Relaxed structures from a DFT study of an adatom of Co on free-standing monolayer phosphorene

They can include metastable forms and reference structures, such as a clean host or a free molecule. Learned potentials proposed many of the starting structures, and made any amorphous part.

A slab (CoP144, charge -2, net moment 1 μB), relaxed in HSE06:
145
Lattice="19.7035 0 0 0 27.4992 0 0 0 18" pbc="T T F"
P 16.252 26.723 6.947
P 18.028 25.387 7.157
P 14.604 25.32 7.37
P 13.051 26.904 7.396
P 11.353 25.507 7.538
P 9.775 27.044 7.599
P 8.102 25.608 7.661
P 1.546 25.743 7.705
P 6.503 27.12 7.748
P 11.571 2.805 7.796
P 6.51 22.427 7.793
P 9.795 22.384 7.765
P 13.077 22.388 7.753
P 3.233 22.466 7.827
P 16.374 22.451 7.812
P 19.675 22.477 7.782
P 4.795 25.725 7.758
P 19.439 27.003 7.791
P 14.867 2.749 7.857
P 8.239 2.798 7.88
P 8.139 20.941 7.883
P 11.442 20.92 7.883
P 1.599 20.997 7.903
P 4.859 20.977 7.899
P 14.749 20.955 7.878
P 18.035 21.007 7.873
P 3.179 27.234 7.862
P 4.937 2.799 8.018
P 9.904 4.243 7.974
P 6.589 4.254 8.04
P 13.229 4.251 7.978
P 1.621 16.416 8.137
P 4.899 16.409 8.135
P 8.189 16.405 8.131
P 11.481 16.409 8.13
P 14.769 16.418 8.133
P 18.047 16.42 8.135
P 3.261 17.88 8.071
P 6.543 17.869 8.065
P 9.831 17.869 8.063
P 13.12 17.878 8.064
P 16.406 17.887 8.065
P 19.687 17.886 8.069
P 1.631 2.784 8.189
P 16.574 4.115 8.183
P 3.282 4.244 8.163
P 4.963 7.334 8.194
P 8.25 7.332 8.168
P 11.539 7.314 8.167
P 14.825 7.29 8.199
P 6.607 8.799 8.225
P 9.9 8.786 8.215
P 13.188 8.768 8.221
P 4.938 11.864 8.244
P 8.225 11.869 8.235
P 11.51 11.865 8.236
P 14.794 11.856 8.245
P 0.007 13.316 8.236
P 3.286 13.321 8.23
P 6.578 13.333 8.221
P 9.867 13.333 8.221
P 13.154 13.327 8.224
P 16.436 13.319 8.232
P 0.031 4.276 8.295
P 1.685 7.298 8.273
P 18.102 7.259 8.27
P 0.025 8.742 8.285
P 16.474 8.744 8.263
P 3.31 8.788 8.255
P 1.65 11.849 8.256
P 18.074 11.847 8.258
P 18.187 2.62 8.448
P 16.617 0.417 8.767
P 17.992 25.042 9.352
P 13.15 0.139 9.501
P 14.916 1.429 9.639
P 14.713 24.865 9.554
P 9.9 0.318 9.692
P 11.615 1.69 9.728
P 19.582 23.528 9.746
P 8.159 24.807 9.744
P 11.426 24.807 9.661
P 6.634 0.354 9.848
P 9.797 23.339 9.776
P 6.499 23.369 9.814
P 13.095 23.381 9.75
P 16.389 23.474 9.791
P 4.858 24.837 9.809
P 1.576 24.92 9.754
Co 18.396 27.27 9.832
P 8.291 1.797 9.869
P 3.193 23.401 9.854
P 3.317 0.412 10.003
P 5.012 1.813 10.018
P 1.608 20.289 10.021
P 4.89 20.273 10.019
P 8.17 20.258 10.009
P 11.455 20.258 10.012
P 14.743 20.286 10.005
P 18.037 20.307 9.995
P 9.906 4.924 10.102
P 13.18 4.905 10.111
P 3.245 18.812 10.102
P 6.526 18.796 10.096
P 9.813 18.79 10.095
P 13.112 18.803 10.095
P 16.4 18.833 10.09
P 19.668 18.826 10.095
P 6.626 4.965 10.155
P 8.282 6.41 10.201
P 11.547 6.384 10.197
P 14.804 6.389 10.241
P 5.002 6.454 10.242
P 1.636 15.666 10.242
P 4.919 15.663 10.24
P 8.206 15.664 10.237
P 11.493 15.667 10.236
P 14.777 15.67 10.238
P 18.058 15.67 10.24
P 1.851 2.012 10.273
P 16.443 4.915 10.26
P 3.349 5.007 10.271
P 18.074 6.42 10.344
P 3.321 9.586 10.339
P 6.6 9.586 10.314
P 9.881 9.576 10.304
P 13.161 9.565 10.309
P 16.44 9.565 10.341
P 1.666 11.046 10.341
P 11.524 11.042 10.312
P 14.799 11.038 10.325
P 18.08 11.039 10.343
P 4.96 11.062 10.327
P 8.243 11.053 10.314
P 3.277 14.193 10.287
P 6.565 14.194 10.28
P 9.852 14.196 10.28
P 13.138 14.198 10.281
P 16.419 14.199 10.287
P 19.699 14.197 10.29
P 0.091 5.027 10.366
P 1.736 6.517 10.36
P 0.024 9.572 10.359
P 18.113 1.996 10.624
P 0.18 0.853 11.053

A slab (CoP144, charge -2, net moment 1 μB), relaxed in HSE06:
145
Lattice="19.7035 0 0 0 27.4992 0 0 0 18" pbc="T T F"
P 1.696 25.604 7.147
P 18.008 25.603 7.148
P 0 22.372 7.305
P 1.688 20.957 7.441
P 18.016 20.956 7.441
P 4.932 21.01 7.505
P 8.208 21.014 7.508
P 11.497 21.014 7.508
P 14.772 21.01 7.504
P 3.288 22.476 7.493
P 6.568 22.485 7.481
P 9.852 22.477 7.485
P 13.136 22.485 7.48
P 16.416 22.476 7.493
P 8.212 25.626 7.466
P 11.492 25.626 7.467
P 4.91 25.671 7.453
P 14.795 25.671 7.453
P 3.257 27.133 7.452
P 6.579 27.105 7.498
P 9.852 27.096 7.498
P 13.125 27.105 7.499
P 16.448 27.133 7.454
P 8.204 2.736 7.618
P 11.5 2.736 7.618
P 3.285 13.325 7.649
P 6.57 13.329 7.646
P 9.852 13.332 7.644
P 13.134 13.33 7.646
P 16.419 13.325 7.649
P 1.649 16.422 7.586
P 4.933 16.423 7.595
P 8.212 16.428 7.596
P 11.492 16.428 7.596
P 14.771 16.423 7.595
P 18.056 16.422 7.586
P 0 17.883 7.55
P 3.292 17.889 7.561
P 6.571 17.895 7.568
P 9.852 17.896 7.567
P 13.133 17.895 7.567
P 16.412 17.889 7.56
P 0 26.944 7.559
P 4.912 2.724 7.653
P 14.792 2.724 7.653
P 3.261 4.179 7.722
P 6.553 4.194 7.668
P 9.852 4.198 7.65
P 13.152 4.194 7.668
P 16.443 4.179 7.723
P 1.642 7.282 7.739
P 4.931 7.301 7.692
P 8.209 7.303 7.68
P 11.495 7.303 7.68
P 14.773 7.301 7.692
P 18.062 7.282 7.738
P 0 8.748 7.72
P 3.279 8.756 7.705
P 6.57 8.774 7.683
P 9.852 8.767 7.682
P 13.133 8.774 7.683
P 16.425 8.756 7.705
P 1.643 11.856 7.673
P 4.929 11.861 7.667
P 8.212 11.864 7.662
P 11.492 11.864 7.662
P 14.775 11.861 7.667
P 18.061 11.856 7.673
P 0 13.323 7.65
P 1.601 2.715 7.814
P 18.103 2.715 7.815
P 0 4.213 7.764
P 1.55 24.846 9.218
P 18.153 24.845 9.219
P 0 23.306 9.306
P 6.547 23.343 9.546
P 13.157 23.343 9.546
P 4.907 24.814 9.523
P 8.207 24.791 9.543
P 11.497 24.791 9.543
P 14.798 24.814 9.523
P 6.58 0.348 9.602
P 13.124 0.348 9.602
P 3.213 0.373 9.614
P 9.852 0.373 9.603
P 16.491 0.373 9.615
P 0 18.757 9.607
P 3.283 18.764 9.623
P 6.569 18.757 9.637
P 9.852 18.761 9.637
P 13.135 18.757 9.637
P 16.421 18.764 9.622
P 1.637 20.229 9.554
P 4.929 20.228 9.601
P 8.209 20.227 9.607
P 11.495 20.227 9.607
P 14.775 20.228 9.6
P 18.067 20.229 9.554
P 9.852 23.326 9.556
P 3.241 23.378 9.551
P 16.463 23.376 9.551
P 4.92 1.776 9.679
P 8.206 1.83 9.664
P 11.498 1.83 9.664
P 14.784 1.776 9.679
P 9.852 4.996 9.743
P 0 14.18 9.718
P 3.285 14.18 9.72
P 6.571 14.176 9.722
P 9.852 14.178 9.722
P 13.133 14.176 9.722
P 16.419 14.18 9.72
P 1.643 15.648 9.688
P 4.93 15.645 9.696
P 8.212 15.646 9.698
P 11.492 15.646 9.698
P 14.774 15.645 9.695
P 18.061 15.648 9.687
P 0 5.024 9.838
P 3.305 5.004 9.804
P 6.57 4.998 9.758
P 13.134 4.998 9.757
P 16.399 5.004 9.804
P 1.664 6.48 9.829
P 4.939 6.478 9.771
P 8.213 6.465 9.76
P 11.491 6.465 9.76
P 14.765 6.479 9.771
P 18.04 6.48 9.828
P 0 9.598 9.79
P 3.29 9.597 9.78
P 6.573 9.596 9.767
P 9.852 9.595 9.767
P 13.131 9.596 9.767
P 16.414 9.597 9.78
P 1.645 11.064 9.767
P 4.931 11.065 9.761
P 8.213 11.065 9.758
P 11.491 11.065 9.758
P 14.772 11.065 9.761
P 18.059 11.064 9.767
P 1.802 2.06 9.936
P 17.902 2.06 9.936
Co 0.005 26.595 9.893
P 0 1.186 10.853

A slab (CoP144, net moment 1 μB), relaxed in r2SCAN+rVV10:
145
Lattice="19.7268 0 0 0 27.5215 0 0 0 18" pbc="T T F"
P 18.083 25.469 7.44
P 16.514 26.998 7.684
P 19.652 26.997 7.684
P 0.003 17.917 7.94
P 3.292 17.921 7.945
P 6.576 17.926 7.947
P 9.863 17.926 7.947
P 13.148 17.921 7.945
P 16.437 17.917 7.94
P 1.666 21.026 7.885
P 14.773 21.026 7.885
P 18.083 21.044 7.861
P 4.935 21.056 7.916
P 8.22 21.056 7.916
P 11.504 21.055 7.916
P 0.023 22.493 7.869
P 3.29 22.523 7.898
P 6.577 22.529 7.91
P 9.863 22.529 7.909
P 13.15 22.522 7.897
P 16.417 22.492 7.869
P 1.657 25.642 7.864
P 14.783 25.642 7.864
P 4.921 25.684 7.928
P 8.22 25.674 7.944
P 11.518 25.684 7.927
P 1.646 11.861 8.042
P 4.935 11.864 8.04
P 8.22 11.863 8.038
P 11.505 11.864 8.04
P 14.794 11.861 8.042
P 18.083 11.86 8.046
P 0.001 13.33 8.021
P 3.289 13.331 8.018
P 6.578 13.334 8.016
P 9.862 13.334 8.017
P 13.15 13.331 8.019
P 16.439 13.33 8.021
P 1.649 16.45 7.961
P 14.791 16.45 7.961
P 18.083 16.449 7.955
P 4.936 16.452 7.966
P 8.22 16.456 7.968
P 11.504 16.452 7.966
P 3.264 27.149 7.966
P 6.574 27.145 7.984
P 9.866 27.145 7.983
P 13.176 27.149 7.965
P 1.607 2.695 8.104
P 4.911 2.702 8.089
P 8.22 2.699 8.078
P 11.528 2.702 8.089
P 14.833 2.696 8.103
P 3.262 4.164 8.117
P 6.567 4.162 8.1
P 9.873 4.162 8.099
P 13.178 4.164 8.116
P 1.649 7.287 8.109
P 4.931 7.276 8.093
P 8.22 7.273 8.096
P 11.509 7.276 8.093
P 14.791 7.287 8.109
P 18.083 7.278 8.126
P -0.002 8.749 8.098
P 6.576 8.742 8.083
P 9.863 8.742 8.083
P 16.441 8.749 8.098
P 3.295 8.755 8.083
P 13.145 8.755 8.083
P 16.454 4.187 8.158
P 19.712 4.187 8.158
P 18.083 2.719 8.362
Co 18.083 26.946 9.289
P 18.083 24.796 9.64
P 16.442 23.368 9.939
P 19.724 23.368 9.94
P 1.629 24.842 9.946
P 14.81 24.842 9.945
P 3.291 18.771 10.024
P 6.576 18.776 10.026
P 9.863 18.776 10.026
P 13.149 18.771 10.024
P 16.443 18.78 10.011
P 19.724 18.78 10.011
P 1.647 20.241 9.986
P 4.932 20.245 10.011
P 8.22 20.246 10.011
P 11.508 20.245 10.011
P 14.793 20.241 9.986
P 18.083 20.251 9.963
P 6.57 23.35 9.998
P 9.87 23.35 9.998
P 3.271 23.359 9.987
P 13.169 23.358 9.986
P 4.923 24.818 10.001
P 8.22 24.815 10.017
P 11.517 24.818 10
P 3.242 0.344 10.094
P 13.198 0.344 10.093
P 6.568 0.366 10.101
P 9.873 0.366 10.101
P 8.22 1.837 10.149
P 1.649 11.071 10.144
P 4.937 11.071 10.141
P 8.22 11.065 10.138
P 11.502 11.071 10.141
P 14.79 11.071 10.144
P 18.083 11.073 10.148
P 0.001 14.193 10.093
P 3.289 14.191 10.093
P 6.578 14.19 10.093
P 9.862 14.19 10.093
P 13.15 14.191 10.093
P 16.439 14.193 10.093
P 1.645 15.661 10.063
P 4.934 15.66 10.067
P 8.22 15.662 10.069
P 11.506 15.66 10.067
P 14.794 15.661 10.063
P 18.083 15.662 10.057
P 1.611 1.821 10.166
P 4.901 1.818 10.152
P 11.539 1.818 10.152
P 14.829 1.821 10.164
P 0.024 5.034 10.234
P 3.281 4.996 10.207
P 6.574 4.982 10.188
P 9.866 4.982 10.188
P 13.158 4.996 10.206
P 16.415 5.034 10.234
P 1.666 6.5 10.21
P 4.934 6.455 10.185
P 8.22 6.451 10.186
P 11.506 6.455 10.185
P 14.774 6.5 10.209
P 18.083 6.482 10.229
P 0.002 9.604 10.173
P 3.294 9.601 10.163
P 6.577 9.596 10.161
P 9.863 9.596 10.161
P 13.146 9.601 10.163
P 16.437 9.604 10.173
P 16.594 0.56 10.559
P 19.573 0.56 10.56
P 18.083 2.188 10.559

A slab (CoP144, net moment 1 μB), relaxed in HSE06:
145
Lattice="19.7035 0 0 0 27.4992 0 0 0 18" pbc="T T F"
P 18.062 25.413 7.438
P 16.479 26.929 7.65
P 19.645 26.929 7.651
P 18.062 21.015 7.846
P 1.646 11.861 7.945
P 4.931 11.863 7.949
P 8.21 11.863 7.949
P 11.489 11.864 7.946
P 14.775 11.861 7.943
P 18.062 11.859 7.944
P 0.002 13.328 7.931
P 3.287 13.331 7.935
P 6.571 13.334 7.938
P 9.849 13.334 7.936
P 13.133 13.331 7.932
P 16.419 13.328 7.929
P 1.65 16.442 7.906
P 4.932 16.445 7.918
P 8.21 16.45 7.921
P 11.488 16.445 7.915
P 14.771 16.442 7.904
P 18.062 16.44 7.896
P 0.004 17.907 7.896
P 3.29 17.913 7.91
P 6.57 17.92 7.917
P 9.85 17.919 7.916
P 13.13 17.913 7.907
P 16.417 17.907 7.895
P 1.672 21.002 7.872
P 4.934 21.037 7.916
P 8.21 21.042 7.919
P 11.486 21.037 7.913
P 14.749 21.002 7.87
P 0.025 22.462 7.861
P 3.29 22.5 7.903
P 6.57 22.512 7.921
P 9.85 22.512 7.92
P 13.131 22.5 7.9
P 16.396 22.462 7.859
P 1.667 25.588 7.875
P 14.754 25.588 7.872
P 4.915 25.656 7.946
P 11.505 25.656 7.943
P 9.86 4.147 8.049
P 1.651 7.287 8.014
P 4.928 7.273 8.005
P 8.21 7.268 8.01
P 11.492 7.274 8.002
P 14.77 7.287 8.011
P 18.062 7.277 8.029
P 0 8.748 7.992
P 6.571 8.739 7.99
P 9.849 8.739 7.989
P 16.421 8.748 7.991
P 3.295 8.754 7.983
P 13.126 8.754 7.98
P 8.21 25.645 7.958
P 3.254 27.114 7.968
P 6.566 27.115 7.991
P 9.854 27.115 7.989
P 13.166 27.114 7.965
P 1.604 2.699 8.074
P 4.904 2.69 8.059
P 8.21 2.684 8.052
P 11.516 2.691 8.056
P 14.816 2.699 8.07
P 6.559 4.147 8.051
P 3.262 4.159 8.063
P 13.158 4.159 8.059
P 16.434 4.193 8.103
P 19.69 4.193 8.105
P 18.062 2.734 8.365
Co 18.062 26.971 9.243
P 18.062 24.735 9.612
P 18.062 20.214 9.931
P -0.001 23.318 9.923
P 16.421 23.319 9.921
P 1.625 24.799 9.948
P 14.795 24.799 9.945
P 13.131 9.598 10.048
P 1.646 11.066 10.032
P 4.931 11.066 10.035
P 8.211 11.061 10.035
P 11.49 11.066 10.032
P 14.774 11.066 10.029
P 18.062 11.068 10.033
P 0 14.168 10
P 3.284 14.168 10.006
P 6.57 14.168 10.011
P 9.851 14.168 10.009
P 13.136 14.167 10.003
P 16.42 14.168 9.998
P 1.642 15.636 9.989
P 4.927 15.636 9.999
P 8.211 15.638 10.003
P 11.494 15.636 9.997
P 14.778 15.636 9.986
P 18.062 15.637 9.979
P 3.286 18.738 9.986
P 6.569 18.744 9.994
P 9.852 18.744 9.993
P 13.134 18.738 9.983
P 16.423 18.743 9.964
P 19.7 18.743 9.965
P 1.643 20.206 9.957
P 4.926 20.211 9.992
P 8.211 20.214 9.995
P 11.495 20.212 9.989
P 14.777 20.206 9.954
P 3.269 23.321 9.985
P 6.562 23.326 10.001
P 9.859 23.326 10
P 13.151 23.321 9.982
P 4.913 24.79 10.007
P 8.211 24.791 10.021
P 11.508 24.79 10.003
P 3.228 0.361 10.077
P 6.558 0.378 10.088
P 9.863 0.378 10.086
P 13.193 0.361 10.073
P 4.891 1.827 10.12
P 8.211 1.848 10.121
P 11.53 1.827 10.116
P 1.617 1.862 10.138
P 14.803 1.862 10.134
P 3.277 5.018 10.129
P 6.566 4.997 10.115
P 9.856 4.997 10.113
P 13.143 5.018 10.126
P 1.668 6.527 10.112
P 4.93 6.473 10.093
P 8.211 6.463 10.095
P 11.491 6.473 10.089
P 14.752 6.527 10.109
P 18.062 6.512 10.129
P 0.002 9.6 10.055
P 3.29 9.598 10.051
P 6.569 9.593 10.055
P 9.852 9.593 10.054
P 16.418 9.6 10.054
P 0.026 5.067 10.156
P 16.394 5.067 10.155
P 16.583 0.634 10.525
P 19.54 0.634 10.526
P 18.062 2.268 10.562

A slab (CoP144, charge -1), relaxed in HSE06:
145
Lattice="19.7035 0 0 0 27.4992 0 0 0 18" pbc="T T F"
P 18.05 25.514 7.155
P 14.585 25.384 7.313
P 16.252 26.851 7.265
P 13.049 26.981 7.405
P 11.378 25.555 7.518
P 9.812 22.408 7.643
P 13.067 22.41 7.639
P 8.116 25.611 7.609
P 9.776 27.06 7.571
P 11.559 2.765 7.695
P 11.44 20.915 7.713
P 8.151 20.968 7.733
P 3.248 22.501 7.74
P 6.523 22.458 7.691
P 19.694 22.51 7.714
P 4.813 25.704 7.722
P 6.509 27.114 7.692
P 14.888 2.723 7.783
P 8.249 2.765 7.753
P 9.904 4.226 7.805
P 6.548 17.889 7.848
P 9.833 17.889 7.846
P 1.614 21.028 7.777
P 4.87 21.007 7.759
P 14.79 21.04 7.769
P 18.035 21.063 7.769
P 16.406 22.545 7.765
P 1.539 25.753 7.759
P 3.2 27.212 7.847
P 4.954 2.755 7.862
P 3.301 4.208 7.945
P 6.596 4.223 7.855
P 13.237 4.191 7.853
P 4.96 7.314 7.939
P 8.248 7.311 7.921
P 11.541 7.295 7.932
P 9.899 8.767 7.95
P 6.576 13.332 7.945
P 9.868 13.336 7.941
P 1.624 16.437 7.904
P 4.904 16.428 7.895
P 8.193 16.42 7.885
P 11.49 16.436 7.886
P 14.777 16.439 7.897
P 18.051 16.444 7.906
P 3.265 17.901 7.864
P 13.133 17.905 7.85
P 16.412 17.913 7.867
P 19.691 17.91 7.871
P 19.458 27.084 7.943
P 1.668 2.719 7.996
P 16.547 4.149 7.995
P 0.03 4.181 8.041
P 1.672 7.289 8
P 14.821 7.28 7.975
P 18.099 7.269 8.015
P 0.024 8.749 8.013
P 16.463 8.743 8.004
P 3.305 8.769 7.98
P 6.605 8.781 7.95
P 13.185 8.757 7.967
P 1.649 11.857 7.977
P 4.935 11.863 7.961
P 8.225 11.869 7.953
P 11.511 11.867 7.957
P 14.795 11.861 7.972
P 18.073 11.856 7.983
P 0.008 13.326 7.966
P 3.288 13.328 7.955
P 13.154 13.332 7.951
P 16.435 13.328 7.963
P 18.159 2.657 8.181
P 18.075 25.001 9.307
P 16.28 27.386 9.386
P 13.16 0.245 9.515
P 14.646 24.891 9.485
P 11.44 24.787 9.621
P 9.887 0.341 9.66
P 14.906 1.558 9.687
P 11.573 1.748 9.673
P 6.525 23.341 9.74
P 9.812 23.316 9.682
P 13.086 23.331 9.653
P 19.627 23.469 9.73
P 8.177 24.786 9.684
P 6.636 0.383 9.783
P 8.286 1.834 9.78
P 8.18 20.237 9.845
P 11.457 20.237 9.834
P 3.235 23.366 9.798
P 16.386 23.57 9.762
P 4.89 24.815 9.771
P 1.61 24.874 9.784
Co 18.382 27.159 9.832
P 5.025 1.858 9.906
P 9.898 4.95 9.917
P 3.257 18.787 9.916
P 6.539 18.772 9.899
P 9.819 18.763 9.899
P 13.121 18.791 9.899
P 16.403 18.811 9.914
P 19.677 18.803 9.919
P 4.903 20.248 9.861
P 1.619 20.264 9.875
P 14.754 20.275 9.867
P 18.043 20.282 9.862
P 3.342 0.445 9.956
P 13.18 4.931 9.962
P 3.348 5.005 10.036
P 6.62 4.984 9.954
P 8.271 6.436 9.976
P 11.543 6.408 9.984
P 14.799 6.427 10.04
P 4.99 6.467 10.002
P 6.598 9.584 10.034
P 9.879 9.579 10.031
P 13.158 9.576 10.046
P 11.518 11.049 10.035
P 4.954 11.055 10.042
P 8.239 11.052 10.031
P -0.002 14.186 10.028
P 3.282 14.182 10.02
P 6.567 14.179 10.011
P 9.856 14.187 10.006
P 13.137 14.189 10.014
P 16.42 14.189 10.025
P 1.64 15.653 9.997
P 4.924 15.65 9.989
P 8.206 15.651 9.98
P 11.495 15.66 9.981
P 14.778 15.659 9.991
P 18.061 15.658 9.998
P 1.851 2.041 10.11
P 0.065 5.005 10.111
P 16.445 4.962 10.068
P 18.089 6.442 10.094
P 1.708 6.482 10.083
P 0.024 9.584 10.085
P 3.314 9.585 10.059
P 16.44 9.579 10.076
P 14.797 11.048 10.053
P 1.667 11.053 10.061
P 18.081 11.051 10.068
P 18.064 1.9 10.308
P 0.169 0.879 10.845

A slab (CoP144, charge -1, net moment 2 μB), relaxed in HSE06:
145
Lattice="19.7035 0 0 0 27.4992 0 0 0 18" pbc="T T F"
P 1.622 25.632 7.288
P 18.082 25.632 7.286
P 0 27.109 7.255
P 0 22.416 7.37
P 4.918 25.618 7.448
P 14.785 25.618 7.443
P 3.273 27.089 7.405
P 16.431 27.089 7.402
P 1.628 2.693 7.525
P 4.911 2.694 7.537
P 8.206 2.704 7.535
P 11.497 2.704 7.534
P 14.793 2.694 7.534
P 18.076 2.694 7.524
P 1.676 20.996 7.519
P 18.029 20.996 7.517
P 8.211 25.611 7.497
P 11.492 25.612 7.494
P 6.569 27.082 7.47
P 9.851 27.083 7.492
P 13.134 27.082 7.466
P 0 4.169 7.567
P 3.269 4.159 7.565
P 6.554 4.162 7.569
P 9.852 4.172 7.562
P 13.149 4.161 7.567
P 16.435 4.16 7.563
P 1.637 7.28 7.61
P 4.92 7.281 7.614
P 8.206 7.28 7.616
P 11.497 7.28 7.615
P 14.784 7.281 7.611
P 18.067 7.28 7.609
P 3.278 8.748 7.629
P 6.563 8.748 7.631
P 9.851 8.745 7.63
P 13.14 8.748 7.629
P 16.426 8.748 7.627
P 0 8.751 7.628
P 1.64 11.867 7.64
P 4.924 11.869 7.645
P 8.209 11.87 7.648
P 11.494 11.87 7.646
P 14.78 11.869 7.642
P 18.064 11.867 7.639
P 0 13.336 7.637
P 3.281 13.335 7.642
P 6.566 13.337 7.647
P 9.851 13.337 7.648
P 13.137 13.336 7.645
P 16.423 13.335 7.639
P 1.644 16.451 7.617
P 4.927 16.456 7.631
P 8.209 16.467 7.637
P 11.494 16.467 7.635
P 14.777 16.456 7.627
P 18.06 16.451 7.615
P 0.001 17.916 7.589
P 3.284 17.92 7.606
P 6.563 17.931 7.621
P 9.851 17.934 7.627
P 13.14 17.93 7.618
P 16.42 17.92 7.603
P 8.202 21.05 7.587
P 11.501 21.049 7.585
P 4.905 21.077 7.59
P 14.798 21.077 7.586
P 3.253 22.533 7.561
P 6.563 22.524 7.565
P 9.851 22.512 7.56
P 13.141 22.523 7.561
P 16.451 22.533 7.556
P 0 23.263 9.446
P 1.525 24.83 9.433
P 18.178 24.83 9.432
P 3.265 0.324 9.534
P 16.438 0.323 9.531
P 0 0.362 9.45
P 6.562 0.371 9.564
P 9.852 0.386 9.58
P 13.142 0.37 9.561
P 1.648 1.812 9.606
P 4.896 1.809 9.598
P 8.201 1.845 9.598
P 11.504 1.845 9.597
P 14.808 1.808 9.595
P 18.055 1.812 9.604
P 1.631 20.244 9.641
P 18.072 20.244 9.638
P 3.243 23.432 9.638
P 6.542 23.389 9.626
P 9.853 23.368 9.625
P 13.162 23.389 9.622
P 16.46 23.432 9.634
P 8.206 24.838 9.597
P 11.499 24.838 9.594
P 4.909 24.875 9.561
P 14.795 24.875 9.556
P 0 4.958 9.677
P 3.275 4.952 9.666
P 6.56 4.955 9.662
P 9.852 4.957 9.656
P 13.144 4.955 9.66
P 16.428 4.952 9.664
P 1.639 6.426 9.688
P 4.916 6.422 9.684
P 8.205 6.422 9.682
P 11.499 6.422 9.681
P 14.787 6.422 9.681
P 18.063 6.426 9.687
P 0 9.565 9.72
P 3.28 9.564 9.718
P 6.564 9.563 9.716
P 9.852 9.562 9.713
P 13.14 9.563 9.713
P 16.423 9.564 9.716
P 1.64 11.034 9.724
P 4.922 11.033 9.723
P 8.208 11.03 9.722
P 11.496 11.03 9.721
P 14.782 11.033 9.72
P 18.063 11.034 9.722
P 0 14.173 9.719
P 3.28 14.174 9.721
P 6.566 14.172 9.724
P 9.852 14.177 9.723
P 13.138 14.172 9.721
P 16.423 14.174 9.719
P 1.639 15.643 9.711
P 4.923 15.641 9.717
P 8.207 15.643 9.718
P 11.497 15.644 9.716
P 14.78 15.641 9.714
P 18.064 15.643 9.71
P 0 18.77 9.666
P 3.274 18.78 9.68
P 6.556 18.787 9.69
P 9.852 18.786 9.696
P 13.148 18.787 9.687
P 16.429 18.779 9.676
P 4.911 20.254 9.675
P 8.204 20.252 9.676
P 11.501 20.252 9.674
P 14.793 20.254 9.671
Co -0.001 26.036 10.745

A slab (CoP144, charge +1, net moment 2 μB), relaxed in rev-vdW-DF2:
145
Lattice="19.8523 0 0 0 27.2467 0 0 0 18" pbc="T T F"
P 0 26.894 7.325
P 0 22.153 7.428
P 1.661 25.396 7.379
P 18.192 25.396 7.379
P 4.98 25.359 7.532
P 14.873 25.359 7.531
P 3.334 26.87 7.489
P 16.519 26.87 7.488
P 1.653 2.676 7.62
P 4.961 2.664 7.63
P 8.272 2.667 7.631
P 11.58 2.667 7.631
P 14.892 2.664 7.63
P 18.199 2.676 7.62
P 0 4.167 7.642
P 1.71 20.736 7.606
P 18.143 20.736 7.604
P 8.279 25.353 7.602
P 11.573 25.353 7.601
P 6.635 26.859 7.565
P 9.926 26.854 7.596
P 13.218 26.859 7.565
P 3.311 4.163 7.653
P 6.614 4.158 7.66
P 9.926 4.165 7.656
P 13.238 4.158 7.659
P 16.541 4.163 7.653
P 1.656 7.205 7.708
P 4.963 7.201 7.708
P 8.271 7.197 7.708
P 11.581 7.197 7.708
P 14.889 7.201 7.708
P 18.196 7.205 7.708
P 0 8.695 7.708
P 3.311 8.696 7.712
P 6.619 8.693 7.717
P 9.926 8.69 7.719
P 13.233 8.693 7.717
P 16.541 8.696 7.712
P 1.657 11.742 7.723
P 4.968 11.742 7.73
P 8.275 11.742 7.736
P 11.577 11.742 7.736
P 14.884 11.742 7.73
P 18.195 11.742 7.723
P 0 13.233 7.724
P 3.313 13.234 7.73
P 6.622 13.236 7.74
P 9.926 13.238 7.74
P 13.23 13.236 7.739
P 16.539 13.234 7.729
P 1.663 16.273 7.71
P 4.976 16.275 7.73
P 8.274 16.296 7.74
P 11.578 16.296 7.74
P 14.876 16.275 7.729
P 18.19 16.273 7.71
P 0 17.758 7.708
P 3.321 17.763 7.72
P 6.616 17.785 7.735
P 9.926 17.79 7.74
P 13.236 17.784 7.733
P 16.532 17.763 7.719
P 4.956 20.847 7.702
P 8.269 20.825 7.697
P 11.583 20.825 7.696
P 14.897 20.848 7.7
P 3.284 22.32 7.659
P 6.619 22.327 7.673
P 9.926 22.318 7.672
P 13.233 22.327 7.672
P 16.569 22.32 7.657
P 0 0.33 9.492
P 0 22.99 9.519
P 1.507 24.603 9.499
P 18.345 24.603 9.498
P 3.305 0.317 9.642
P 16.548 0.317 9.641
P 6.62 0.354 9.705
P 9.926 0.369 9.729
P 13.233 0.354 9.704
P 1.654 1.807 9.721
P 4.948 1.827 9.736
P 14.905 1.827 9.736
P 18.198 1.807 9.72
P 8.267 1.859 9.743
P 11.586 1.859 9.743
P 8.269 24.63 9.749
P 11.584 24.63 9.749
P 4.954 24.665 9.686
P 14.898 24.665 9.685
P 0 4.906 9.781
P 3.306 4.904 9.791
P 6.614 4.899 9.799
P 9.926 4.899 9.797
P 13.238 4.899 9.799
P 16.546 4.904 9.791
P 1.654 6.399 9.822
P 4.962 6.397 9.824
P 8.271 6.394 9.825
P 11.582 6.394 9.825
P 14.89 6.396 9.824
P 18.199 6.399 9.822
P 0 9.465 9.837
P 3.308 9.464 9.841
P 6.617 9.46 9.847
P 9.926 9.456 9.85
P 13.235 9.46 9.847
P 16.544 9.464 9.841
P 1.655 10.958 9.845
P 18.198 10.958 9.845
P 0 14.012 9.848
P 1.654 15.506 9.84
P 18.198 15.506 9.84
P 0 18.559 9.82
P 3.307 18.568 9.836
P 16.545 18.568 9.834
P 1.649 20.054 9.765
P 4.952 20.075 9.832
P 8.268 20.082 9.835
P 11.585 20.082 9.834
P 14.901 20.076 9.83
P 18.203 20.055 9.764
P 6.596 23.149 9.779
P 9.926 23.131 9.784
P 13.256 23.148 9.777
P 3.268 23.211 9.773
P 16.585 23.211 9.771
P 4.964 10.956 9.852
P 8.273 10.952 9.858
P 11.579 10.952 9.857
P 14.888 10.956 9.852
P 3.309 14.013 9.854
P 6.621 14.012 9.866
P 9.926 14.019 9.866
P 13.231 14.012 9.866
P 16.543 14.013 9.854
P 4.965 15.505 9.857
P 8.271 15.512 9.865
P 11.582 15.512 9.865
P 14.887 15.505 9.856
P 6.612 18.585 9.853
P 9.926 18.588 9.859
P 13.24 18.586 9.852
Co 0 25.763 10.675
